Relaxed surfaces of SrNiIrO6 (P312)

Miller indices refer to the conventional cell with roughly a = 5.0 Å, c = 5.4 Å. A slab's termination, or an adsorbate's site, needn't be the most stable one. Unless it was free, the lattice is the bulk crystal's, which may come from another functional.

A (10-11) slab (4 Ir, 4 Ni, 24 O and 4 Sr atoms, net moment 1.9 μB), relaxed in r2SCAN+U with the first 14 atoms held:
36
Lattice="5.0084 0 0 2.5105 6.9439 0 0 0 29.0322" pbc="T T F"
O 4.372 0.251 12.39
O 5.919 4.522 12.389
Ir 2.514 5.454 12.896
O 3.475 3.832 13.261
Sr 2.51 1.532 13.46
O 4.117 6.155 13.693
Ni 5.018 4.553 14.024
O 5.658 2.858 14.473
O 6.561 5.457 14.559
O 3.414 1.816 15.775
O 4.378 4.489 15.776
Ir 5.018 2.748 16.283
O 0.971 1.125 16.647
Sr 2.517 5.769 16.847
O 2.902 0.997 7.739
O 0.879 0.334 9.019
O 2.049 3.002 9.344
Ir 2.539 1.264 9.397
O 5.931 6.579 9.972
O 4.137 1.909 10.248
Sr 5.021 4.274 10.162
Ni 5.027 0.316 10.634
O 1.582 1.152 11.125
O 3.134 5.556 11.071
O 1.444 3.531 17.216
Ni 2.512 1.827 17.425
O 4.008 2.764 17.936
O 5.774 6.909 18.088
O 1.838 1.697 19.214
O 3.675 5.731 19.479
Ir 2.615 0.082 19.841
Sr 5.145 3.274 19.907
O 6.142 5.461 20.451
O 4.111 1.007 20.65
Ni 2.632 6.431 20.813
O 1.605 0.266 21.458

A (2-1-12) slab (12 Ir, 12 Ni, 72 O and 12 Sr atoms), relaxed in r2SCAN+U:
108
Lattice="8.67 0 0 0 14.7747 0 0 0 27.4183" pbc="T T F"
O 2.553 7.22 7.412
O 2.553 14.607 7.412
O 0.021 7.237 7.969
O 0.021 14.624 7.969
O 1.691 2.165 8.369
O 1.691 9.552 8.369
Ir 1.676 0.4 8.766
Ir 1.676 7.788 8.766
Ni 7.521 0.043 9.318
Sr 0.316 4.014 9.327
Ni 7.522 7.431 9.318
Sr 0.316 11.401 9.327
O 6.995 5.699 9.446
O 6.995 13.087 9.446
O 1.519 6.097 9.675
O 1.519 13.484 9.675
O 4.265 5.757 9.753
O 4.265 13.145 9.753
O 0.098 1.086 10.024
O 0.098 8.474 10.024
O 2.74 0.706 10.22
O 2.74 8.094 10.22
O 6.143 0.438 10.494
O 6.143 7.826 10.494
Ir 5.731 5.955 10.915
Ir 5.731 13.343 10.915
Ni 2.872 6.077 10.968
Ni 2.872 13.464 10.968
Sr 4.405 2.201 11.153
Sr 4.405 9.588 11.153
O 2.585 4.024 11.272
O 2.585 11.411 11.272
O 5.868 4.106 11.42
O 5.868 11.493 11.42
O 8.546 3.882 11.61
O 8.546 11.269 11.61
O 4.317 6.41 12.136
O 4.317 13.798 12.136
O 7.091 6.05 12.288
O 7.091 13.438 12.289
O 1.583 6.125 12.35
O 1.583 13.512 12.35
Sr 8.601 0.626 12.658
Ir 1.408 4.258 12.741
Sr 8.601 8.014 12.658
Ir 1.408 11.645 12.741
Ni 7.159 4.268 12.777
Ni 7.159 11.656 12.777
O 7.016 2.465 13.246
O 7.016 9.852 13.246
O 1.565 2.407 13.277
O 1.565 9.795 13.277
O 4.241 2.257 13.497
O 4.241 9.645 13.497
O 8.576 4.605 13.921
O 8.576 11.993 13.921
O 5.9 4.455 14.141
O 5.9 11.843 14.141
O 2.681 4.398 14.172
O 2.681 11.785 14.172
Ni 2.824 2.594 14.641
Ni 2.824 9.982 14.641
Ir 5.743 2.605 14.677
Ir 5.743 9.992 14.677
Sr 4.266 6.237 14.76
Sr 4.266 13.624 14.76
O 5.918 0.738 15.068
O 2.756 0.812 15.13
O 5.918 8.125 15.068
O 2.756 8.2 15.13
O 8.652 0.453 15.282
O 8.652 7.84 15.282
O 4.211 2.981 15.808
O 4.211 10.368 15.808
O 1.533 2.757 15.998
O 1.533 10.144 15.998
O 6.92 2.839 16.146
O 6.92 10.226 16.146
Sr 0.07 4.662 16.265
Sr 0.07 12.049 16.265
Ni 7.207 0.786 16.451
Ir 1.396 0.908 16.503
Ni 7.207 8.173 16.451
Ir 1.396 8.295 16.503
O 1.808 6.425 16.924
O 1.808 13.812 16.924
O 7.075 6.156 17.198
O 7.075 13.544 17.198
O 4.433 5.777 17.394
O 4.433 13.164 17.394
O 5.854 0.766 17.743
O 8.6 1.105 17.665
O 5.854 8.153 17.743
O 8.6 8.493 17.665
O 2.66 1.164 17.972
O 2.66 8.551 17.972
Sr 4.651 2.849 18.091
Ni 3.187 6.819 18.101
Sr 4.651 10.236 18.091
Ni 3.186 14.207 18.101
Ir 6.011 6.462 18.652
Ir 6.011 13.85 18.652
O 6.026 4.698 19.049
O 6.026 12.086 19.049
O 4.356 7.014 19.449
O 4.356 14.401 19.449
O 6.888 7.03 20.006
O 6.888 14.417 20.006

A (10-11) slab (4 Ir, 4 Ni, 24 O and 4 Sr atoms, net moment 1.5 μB), relaxed in r2SCAN+U with the first 15 atoms held:
36
Lattice="5.0084 0 0 2.5105 6.9439 0 0 0 27.7302" pbc="T T F"
O 1.868 2.958 11.088
Ir 2.507 1.217 11.594
O 5.979 6.538 11.959
Sr 5.015 4.238 12.158
O 4.111 1.917 12.391
Ni 5.012 0.316 12.722
O 3.153 5.564 13.171
O 1.546 1.219 13.257
O 4.372 0.251 14.474
O 5.919 4.522 14.473
Ir 2.514 5.454 14.981
O 3.475 3.832 15.345
Sr 2.51 1.532 15.545
O 4.117 6.155 15.778
Ni 5.018 4.553 16.108
O 4.967 5.036 6.824
O 3.5 2.867 7.741
Ir 5.008 3.903 8.108
O 0.889 2.31 8.246
O 6.613 4.612 8.93
Sr 7.498 6.923 8.932
Ni 2.512 3.006 9.293
O 4.146 4.309 9.672
O 3.116 1.248 9.763
O 0.898 0.279 11.085
O 5.71 2.898 16.562
O 6.556 5.468 16.644
O 3.556 1.716 17.756
O 4.363 4.475 17.859
Ir 5.013 2.725 18.366
O 0.977 1.077 18.699
Sr 2.468 5.768 18.874
O 1.586 3.42 19.198
Ni 2.515 1.801 19.42
O 3.041 0.154 19.956
O 4.039 2.702 20.003

A (11-22) slab (12 Ir, 12 Ni, 72 O and 12 Sr atoms), relaxed in r2SCAN+U:
108
Lattice="8.67 0 0 0 14.7577 0 0 0 28.3794" pbc="T T F"
O 1.694 3.724 7.708
O 1.694 11.104 7.708
O 0.098 5.023 9.216
O 0.098 12.402 9.216
Ir 1.609 3.657 9.448
Ir 1.61 11.036 9.448
O 2.879 5.092 9.599
O 6.078 5.16 9.606
O 2.879 12.471 9.599
O 6.078 12.539 9.606
O 8.628 2.553 9.693
O 8.628 9.932 9.693
Sr 0.084 0.048 9.784
O 2.571 2.185 9.82
Ni 7.449 3.958 9.766
Sr 0.084 7.427 9.783
O 2.571 9.564 9.82
Ni 7.449 11.337 9.766
O 1.489 4.168 11.339
O 4.32 6.599 11.287
O 1.489 11.547 11.339
O 4.32 13.978 11.287
O 6.774 3.665 11.446
Ni 2.86 5.404 11.412
O 1.657 6.823 11.397
O 6.774 11.044 11.446
Ni 2.86 12.783 11.412
O 1.657 14.202 11.397
Sr 4.312 1.72 11.536
Ir 5.722 5.332 11.462
O 7.121 6.676 11.473
Sr 4.312 9.099 11.536
Ir 5.722 12.71 11.462
O 7.121 14.055 11.473
O 4.2 4.165 11.646
O 4.2 11.544 11.645
O 8.595 0.879 13.005
O 8.595 8.258 13.005
O 5.94 1 13.216
Sr 8.633 3.382 13.199
O 5.94 8.379 13.216
Sr 8.633 10.761 13.199
O 2.716 1.16 13.261
O 2.715 5.683 13.291
Ni 7.214 7.015 13.292
Ir 1.44 7.095 13.293
O 2.716 8.539 13.261
O 2.715 13.061 13.291
Ni 7.214 14.394 13.292
Ir 1.44 14.473 13.293
O 5.967 5.613 13.367
O 5.967 12.992 13.367
O 8.651 5.864 13.558
O 8.651 13.243 13.558
O 4.316 2.624 14.822
O 4.316 10.003 14.822
O 1.632 2.875 15.012
O 1.632 10.254 15.012
Ir 5.775 1.394 15.086
Ni 2.879 1.473 15.088
O 7.05 2.806 15.088
O 7.051 7.328 15.119
Ir 5.775 8.772 15.086
Ni 2.879 8.852 15.087
O 7.05 10.184 15.088
O 7.051 14.707 15.119
O 1.605 0.109 15.164
Sr 4.298 5.106 15.181
O 1.605 7.488 15.164
Sr 4.298 12.485 15.181
O 4.26 0.23 15.375
O 4.26 7.609 15.375
O 8.535 4.323 16.734
O 8.535 11.702 16.734
Sr 8.647 6.768 16.843
Sr 8.647 14.147 16.843
O 2.786 1.813 16.906
Ir 1.387 3.157 16.917
O 2.439 4.823 16.933
O 2.786 9.191 16.906
Ir 1.387 10.535 16.918
O 2.439 12.201 16.933
O 5.992 1.665 16.983
Ni 7.195 3.084 16.967
O 5.824 4.32 17.041
O 5.992 9.044 16.982
Ni 7.195 10.463 16.967
O 5.824 11.699 17.041
O 8.655 1.889 17.093
O 8.655 9.268 17.093
Sr 4.419 1.061 18.596
Ni 3.114 4.53 18.613
O 6.906 6.303 18.559
Sr 4.419 8.44 18.596
Ni 3.114 11.909 18.613
O 6.906 13.682 18.559
O 4.293 5.936 18.687
O 4.293 13.314 18.687
O 1.743 3.328 18.774
O 7.214 3.397 18.78
O 1.743 10.707 18.774
O 7.214 10.775 18.78
Ir 5.944 4.831 18.931
Ir 5.945 12.21 18.932
O 4.433 3.465 19.163
O 4.433 10.844 19.164
O 6.029 4.764 20.672
O 6.029 12.142 20.672

A (10-10) slab (6 Ir, 6 Ni, 36 O and 6 Sr atoms), relaxed in r2SCAN+U with the first 18 atoms held:
54
Lattice="7.3838 0 0 0.5908 7.3559 0 0 0 27.0029" pbc="T T F"
Ni 1.987 1.838 12.037
Ni 5.974 5.516 12.037
O 5.106 0.001 12.189
O 1.71 3.678 12.189
O 6.252 3.676 12.187
O 2.855 7.354 12.187
O 0.613 1.791 13.299
O 3.363 1.884 13.297
O 4.6 5.469 13.299
O 7.351 5.562 13.297
Ir 7.672 3.675 13.483
Ir 4.275 7.353 13.483
Sr 3.978 3.675 14.929
Sr 7.965 7.353 14.929
O 4.883 0.23 14.966
O 6.467 3.437 14.963
O 1.487 3.908 14.966
O 3.071 7.115 14.963
O 3.433 1.778 7.924
O 0.527 1.888 7.941
O 7.42 5.456 7.924
O 4.514 5.566 7.941
Ni 7.667 3.676 7.982
Ni 4.27 7.355 7.982
O 5.259 0.064 8.866
O 6.093 3.612 8.915
O 1.862 3.742 8.866
O 2.696 7.29 8.915
Ir 1.989 1.845 9.13
Ir 5.976 5.523 9.13
O 0.786 1.667 10.633
Sr 5.682 1.833 10.575
O 3.188 2.018 10.633
O 4.774 5.345 10.633
Sr 2.285 5.51 10.575
O 7.176 5.696 10.633
Ni 7.669 3.671 16.366
Ni 4.272 7.349 16.366
O 0.61 1.835 16.519
O 3.353 1.831 16.519
O 4.597 5.513 16.52
O 7.341 5.508 16.519
O 5.02 0.046 17.649
O 6.328 3.618 17.646
O 1.623 3.724 17.649
O 2.931 7.296 17.646
Ir 1.983 1.831 17.904
Ir 5.97 5.509 17.904
Sr 5.673 1.833 18.971
Sr 2.276 5.511 18.971
O 0.714 1.464 19.169
O 3.248 2.198 19.172
O 4.701 5.142 19.169
O 7.235 5.876 19.172
